Relaxed structures from a DFT study of the aqueous equilibrium [Ce(HO2)(H2O)6]²⁺ ⇌ [Ce(HO2)(OH)(H2O)5]⁺ + H⁺; ligand, in any protonation state: peroxide

They can include metastable forms and fragments. Learned potentials proposed many of the starting structures.

A dissolved species (1 Ce, 12 H and 8 O atoms, charge +1, doublet), relaxed in B3LYP-D4 in a continuum of water:
21
pbc="F F F"
Ce -0.119 0.314 -0.089
O 0.382 1.806 -1.692
O 0.539 0.484 -2.357
O -2.032 -0.008 -1.964
O -0.149 -2.272 -0.624
O -2.395 0.387 1.197
O 0.69 -0.625 2.268
O 0.39 2.438 1.307
O 2.459 -0.217 -0.662
H -1.201 0.085 -2.502
H -2.315 -0.928 -2.084
H -0.183 -2.495 -1.568
H 0.617 -2.758 -0.28
H -3.137 -0.134 0.851
H -2.377 0.207 2.151
H 1.652 -0.702 2.37
H 0.343 -1.499 2.507
H 1.009 3.083 0.931
H 0.667 2.322 2.23
H 2.082 0.017 -1.551
H 3.079 0.495 -0.442

A dissolved species (1 Ce, 12 H and 8 O atoms, charge +1, doublet), relaxed in B3LYP-D4 in a continuum of water:
21
pbc="F F F"
Ce -0.144 0.235 -0.093
O 0.305 1.691 -1.738
O 0.492 0.355 -2.368
O -2.068 -0.209 -1.964
O -0.078 -2.375 -0.531
O -2.455 0.498 1.09
O 0.707 -0.531 2.3
O 0.31 2.431 1.215
O 2.458 -0.24 -0.686
H -1.241 -0.102 -2.504
H -2.311 -1.144 -2.05
H 0.094 -2.628 -1.452
H 0.591 -2.851 -0.014
H -3.188 -0.037 0.746
H -2.475 0.37 2.052
H 1.387 0.036 2.696
H 1.074 -1.429 2.343
H 0.959 3.052 0.849
H 0.479 2.413 2.17
H 2.057 -0.04 -1.572
H 3.045 0.505 -0.488

A dissolved species (1 Ce, 12 H and 8 O atoms, charge +1, doublet), relaxed in B3LYP-D4 in a continuum of water:
21
pbc="F F F"
Ce -0.027 0.148 0.267
O 1.415 2.168 -0.434
O 0.191 2.464 0.323
O -1.226 -1.974 -0.731
O -0.315 -0.317 2.524
O -2.537 0.787 0.53
O 1.767 -1.219 -1.049
O 2.212 0.012 1.859
O -0.862 0.815 -2.163
H 2.125 2.292 0.22
H -0.794 -2.827 -0.559
H -2.15 -2.101 -0.463
H -0.798 0.256 3.137
H -3.007 0.997 -0.292
H -3.112 0.164 1.003
H 2.663 -0.847 -1.035
H 1.57 -1.368 -1.988
H 2.71 -0.817 1.794
H 1.45 -0.178 2.469
H -0.975 0.085 -2.792
H -0.302 1.46 -2.622

A dissolved species (1 Ce, 14 H and 9 O atoms, charge +1, doublet), relaxed in B3LYP-D4 in a continuum of water:
24
pbc="F F F"
Ce -0.214 -0.392 -0.022
O 0.468 2.205 -0.71
O 1.015 2.798 0.522
O -0.67 -1.651 2.2
O -1.382 -2.14 -0.835
O 1.641 -2.236 -0.195
O -2.437 0.8 -0.659
O 2.11 0.479 0.906
O 0.514 -0.154 -2.495
O -0.67 1.381 1.87
H -0.292 2.775 -0.915
H -1.121 -1.123 2.878
H -1.189 -2.468 2.121
H -1.319 -2.483 -1.737
H 2.31 -2.214 0.508
H 1.29 -3.14 -0.184
H -2.407 1.759 -0.802
H -2.883 0.437 -1.441
H 2.888 0.329 0.349
H 1.885 1.465 0.826
H 1.076 0.624 -2.643
H 1.002 -0.902 -2.876
H -1.563 1.755 1.849
H -0.053 2.094 1.485

A dissolved species with 12 outer waters (1 Ce, 36 H and 20 O atoms, charge +1, doublet), relaxed in B3LYP-D4 in a continuum of water:
57
pbc="F F F"
Ce 0.562 0.609 1.058
O -0.625 -0.902 -0.499
O -0.591 0.324 -1.293
O 2.673 -0.15 -0.335
O 1.453 1.688 2.784
O -1.358 2.419 1.165
O 1.523 2.677 -0.366
O -1.318 -0.344 2.657
O 1.589 -1.486 2.123
H -2.04 -0.654 2.059
H 1.03 -2.018 2.734
H 2.43 -0.017 -1.29
H 1.823 2.071 3.586
H 1.412 2.496 -1.312
H -1.015 3.315 0.924
H 2.883 -1.107 -0.231
H -1.511 0.704 -1.203
H -2.03 2.176 0.484
H 2.088 -2.106 1.542
H -1.701 0.411 3.167
H 2.502 2.64 -0.209
O 1.736 0.336 -2.829
H 0.832 0.386 -2.454
H 1.744 -0.511 -3.335
O -0.237 -2.513 3.915
H -0.764 -1.758 3.556
H -0.732 -3.309 3.668
O -0.24 -2.877 -2.156
H -1.111 -3.186 -2.448
H -0.41 -2.105 -1.524
O 1.633 -2.154 -4.014
H 1.254 -2.166 -4.905
H 0.906 -2.462 -3.418
O -3.011 1.318 -0.717
H -3.378 0.511 -0.3
H -3.666 1.645 -1.38
O 4.123 2.099 0.216
H 3.805 1.181 0.04
H 4.799 2.269 -0.458
O -3.007 -1.096 0.632
H -2.143 -1.133 0.124
H -3.424 -1.964 0.533
O 1.534 -4.625 -1.078
H 0.818 -4.051 -1.453
H 1.086 -5.222 -0.46
O -0.04 4.729 0.547
H -0.375 5.276 -0.18
H 0.627 4.129 0.136
O -2.227 2.013 3.718
H -3.19 2.099 3.787
H -2.003 2.319 2.805
O -4.788 2.244 -2.589
H -5.01 3.181 -2.467
H -4.419 2.197 -3.485
O 3.049 -2.82 0.237
H 3.916 -3.203 0.437
H 2.535 -3.522 -0.245

A dissolved species with 12 outer waters (1 Ce, 36 H and 20 O atoms, charge +1, doublet), relaxed in B3LYP-D4 in a continuum of water:
57
pbc="F F F"
Ce 0.321 0.055 0.216
O -0.257 -2.075 -0.806
O 0.166 -1.37 -2.008
O 2.855 -0.197 -0.227
O 0.774 1.513 2.008
O -1.662 1.095 -0.987
O 1.156 2.154 -1.164
O -1.761 -0.524 1.697
O 1.264 -1.663 1.985
H -2.281 -1.18 1.177
H 0.643 -1.789 2.743
H 3.036 -0.739 -1.024
H 0.911 1.175 2.905
H 1.654 1.883 -1.976
H -1.715 2.077 -0.986
H 3.378 -0.57 0.519
H -0.661 -1.297 -2.573
H -2.545 0.721 -1.199
H 1.332 -2.528 1.51
H -2.348 0.268 1.828
H 1.815 2.559 -0.549
O 2.663 3.045 0.952
H 2.479 3.965 1.192
H 1.991 2.499 1.46
O -3.847 -0.394 -1.697
H -4.807 -0.267 -1.741
H -3.679 -1.155 -1.086
O -1.066 3.367 1.935
H -0.896 4.043 2.607
H -0.327 2.676 2.026
O 2.562 1.287 -3.348
H 2.097 1.391 -4.191
H 2.678 0.315 -3.236
O -3.223 1.721 2.111
H -3.794 1.914 1.352
H -2.498 2.396 2.065
O -2.804 -2.3 -0.116
H -1.879 -2.299 -0.502
H -3.058 -3.226 0.003
O 2.768 -1.407 -2.699
H 3.155 -2.156 -3.176
H 1.813 -1.612 -2.565
O -0.659 -1.633 3.921
H -1.207 -1.241 3.196
H -1.099 -2.464 4.156
O -1.969 -1.122 -3.566
H -2.224 -1.962 -3.977
H -2.739 -0.863 -3.006
O 3.913 -1.052 2.176
H 2.975 -1.334 2.299
H 4.431 -1.87 2.218
O -1.093 3.788 -0.807
H -1.088 3.771 0.178
H -0.234 3.376 -1.047
O 1.434 -3.799 0.265
H 0.852 -3.2 -0.287
H 2.307 -3.762 -0.153

A dissolved species with 12 outer waters (1 Ce, 34 H and 19 O atoms, charge +1, doublet), relaxed in B3LYP-D4 in a continuum of water:
54
pbc="F F F"
Ce 0.736 0.361 1.507
O 0.712 -0.709 -0.752
O 2.013 -0.107 -0.469
O 1.743 -1.124 2.929
O -1.362 -1.162 1.535
O -1.147 1.968 0.708
O 2.156 2.529 1.349
O -0.047 1.435 3.785
H -0.117 2.396 3.895
H -0.896 2.446 -0.115
H -1.791 -0.945 2.402
H 1.631 -2.085 2.937
H 1.78 3.337 1.731
H 0.892 -1.71 -0.689
H -1.888 1.388 0.417
H 2.248 2.702 0.381
H 0.61 1.108 4.46
H -1.969 -0.801 0.838
O -1.056 0.334 -2.52
H -0.321 -0.094 -2.017
H -1.041 -0.054 -3.408
O 2.198 2.385 -1.439
H 1.28 2.687 -1.626
H 2.084 1.434 -1.157
O 3.07 1.539 -3.951
H 2.337 1.669 -4.571
H 2.758 1.936 -3.102
O 1.724 0.087 5.259
H 1.814 -0.453 4.409
H 2.593 0.491 5.404
O 1.697 -3.228 -3.335
H 2.216 -2.391 -3.211
H 0.938 -2.974 -3.881
O -2.232 -0.285 3.964
H -3.077 0.188 3.943
H -1.543 0.418 3.986
O -0.49 2.907 -1.817
H -0.764 2.055 -2.238
H -0.934 3.614 -2.31
O 3.203 -1.016 -2.756
H 2.846 -0.71 -1.883
H 3.168 -0.204 -3.309
O 1.192 -3.241 -0.617
H 1.229 -3.442 -1.58
H 0.352 -3.602 -0.249
O -2.826 0.066 -0.38
H -2.381 0.079 -1.256
H -3.796 -0.01 -0.538
O -5.553 -0.148 -0.671
H -5.839 -0.894 -1.222
H -5.964 0.628 -1.083
O -1.071 -3.823 0.823
H -1.889 -4.084 0.373
H -1.226 -2.892 1.115

A dissolved species with 12 outer waters (1 Ce, 34 H and 19 O atoms, charge +1, doublet), relaxed in B3LYP-D4 in a continuum of water:
54
pbc="F F F"
Ce 0.143 0.282 -0.33
O -0.595 -1.116 -2.325
O 0.659 -0.399 -2.555
O 1.023 -1.528 0.858
O -2.149 -0.651 0.435
O -1.505 2.026 -1.374
O 2.256 1.609 -0.811
O 0.213 1.94 1.642
H 1.146 2.229 1.766
H -1.196 2.08 -2.308
H -2.447 -0.426 1.358
H 0.6 -2.387 0.71
H 2.6 2.026 0.013
H -0.325 -2.074 -2.182
H -2.394 1.605 -1.415
H 2.142 2.33 -1.48
H -0.06 1.557 2.511
H -2.847 -0.317 -0.177
O -0.138 1.808 -3.765
H 0.174 0.917 -3.416
H -0.418 1.672 -4.681
O -0.465 0.655 3.967
H -0.336 1.069 4.834
H 0.239 -0.045 3.879
O 3.631 -1.42 0.289
H 2.651 -1.546 0.457
H 4.019 -2.305 0.353
O -3.786 0.455 -1.469
H -3.616 0.029 -2.348
H -4.727 0.685 -1.444
O 1.822 3.44 -2.795
H 1.405 4.254 -2.474
H 1.097 2.939 -3.243
O 3.843 0.076 2.614
H 3.053 -0.321 3.047
H 3.912 -0.443 1.776
O -0.018 -3.616 -1.726
H -0.629 -3.646 -0.944
H -0.365 -4.267 -2.355
O -2.879 -0.135 2.98
H -3.494 0.611 3.055
H -2.046 0.171 3.416
O 1.446 -1.125 3.4
H 1.249 -1.343 2.426
H 1.481 -1.974 3.866
O 2.921 2.432 1.717
H 3.329 1.608 2.104
H 3.451 3.182 2.025
O -2.866 -0.631 -3.776
H -1.998 -0.848 -3.359
H -3.229 -1.482 -4.063
O -1.627 -3.365 0.448
H -1.891 -2.413 0.428
H -2.457 -3.864 0.438

A dissolved species with 12 outer waters (1 Ce, 38 H and 21 O atoms, charge +1, doublet), relaxed in B3LYP-D4 in a continuum of water:
60
pbc="F F F"
Ce -0.576 -0.394 -0.476
O -0.259 -0.422 -2.829
O 0.465 -1.641 -2.466
O -2.489 1.299 -1.039
O -1.525 -0.099 1.721
O 0.788 0.707 2.789
O -2.653 -1.752 -1.243
O -0.191 -2.783 0.593
O 0.392 2.069 -0.556
O 1.89 -0.365 0.516
H 1.433 -1.392 -2.549
H -2.126 1.909 -1.715
H -2.593 1.85 -0.227
H -2.019 0.726 1.862
H 0.904 0.409 3.703
H -0.1 0.347 2.481
H -2.324 -2.653 -1.445
H -3.209 -1.817 -0.425
H -0.493 -2.761 1.531
H 0.776 -2.983 0.616
H -0.105 2.575 -1.239
H 0.294 2.561 0.295
H 1.722 0.036 1.402
H 2.427 0.277 0.002
O -2.604 2.641 1.372
H -3.237 3.336 1.605
H -1.715 2.987 1.617
O -3.904 -1.463 1.139
H -3.083 -0.978 1.404
H -3.917 -2.255 1.721
O 3.024 -0.929 -2.645
H 3.539 -1.522 -2.076
H 3.049 -0.051 -2.191
O -3.631 -3.612 2.943
H -2.728 -3.242 3.098
H -3.481 -4.463 2.503
O -1.234 -2.316 3.098
H -1.388 -1.396 2.724
H -0.655 -2.211 3.867
O 1.102 1.592 -3.886
H 0.673 0.765 -3.52
H 1.848 1.749 -3.281
O 2.897 1.465 -1.345
H 3.594 2.139 -1.167
H 2.027 1.854 -1.082
O 0.054 3.165 1.916
H 0.519 3.944 2.257
H 0.407 2.381 2.407
O 2.538 -2.997 0.419
H 3.038 -3.296 1.193
H 2.491 -2.014 0.5
O 4.933 3.274 -0.899
H 4.679 4.202 -1.024
H 5.283 3.239 0.006
O -1.027 -3.999 -1.768
H -0.766 -3.803 -0.842
H -0.493 -3.351 -2.268
O -0.969 2.975 -2.76
H -0.228 2.59 -3.297
H -1.063 3.897 -3.041

A dissolved species with 12 outer waters (1 Ce, 38 H and 21 O atoms, charge +1, doublet), relaxed in B3LYP-D4 in a continuum of water:
60
pbc="F F F"
Ce -0.213 -0.63 -0.369
O 0.261 -0.66 -2.731
O 0.725 -1.99 -2.347
O -2.041 1.024 -1.305
O -1.271 -0.285 1.711
O 0.92 0.423 3.046
O -2.278 -2.11 -0.975
O 0.099 -3.023 0.645
O 0.599 1.81 -0.088
O 2.123 -0.573 0.817
H 1.724 -1.914 -2.31
H -2.707 0.551 -1.855
H -2.516 1.378 -0.511
H -1.99 0.372 1.708
H 0.961 -0.178 3.823
H 0.052 0.193 2.591
H -2.834 -2.341 -0.216
H -2.875 -1.669 -1.625
H -0.251 -2.999 1.565
H 1.052 -3.246 0.708
H 0.304 2.439 -0.779
H 0.689 2.31 0.754
H 1.888 -0.14 1.676
H 2.701 0.031 0.296
O -3.533 -0.633 -2.89
H -2.906 -0.772 -3.652
H -4.431 -0.619 -3.253
O 3.381 -1.936 -2.037
H 3.581 -1.022 -1.729
H 3.377 -2.472 -1.216
O -0.437 2.964 -2.374
H -0.853 3.836 -2.44
H -1.154 2.333 -2.12
O 0.685 -1.567 4.995
H 1.441 -2.173 5.027
H 0.039 -1.995 4.38
O -1.682 4.037 1.968
H -0.783 3.704 2.204
H -2.038 4.413 2.787
O -3.113 1.915 1.037
H -2.637 2.712 1.388
H -4.057 2.116 1.114
O 3.6 0.69 -1.123
H 3.02 1.102 -1.819
H 4.42 1.205 -1.109
O -1.536 -0.934 -4.649
H -1.447 -1.819 -5.031
H -0.821 -0.872 -3.946
O 2.895 -3.127 0.497
H 2.76 -2.187 0.778
H 3.529 -3.509 1.121
O 0.816 3.006 2.402
H 0.931 2.117 2.83
H 1.602 3.526 2.625
O -1.075 -2.469 3.093
H -1.295 -1.601 2.614
H -1.921 -2.885 3.316
O 1.903 1.432 -3.099
H 1.381 0.589 -3.011
H 1.237 2.12 -2.907
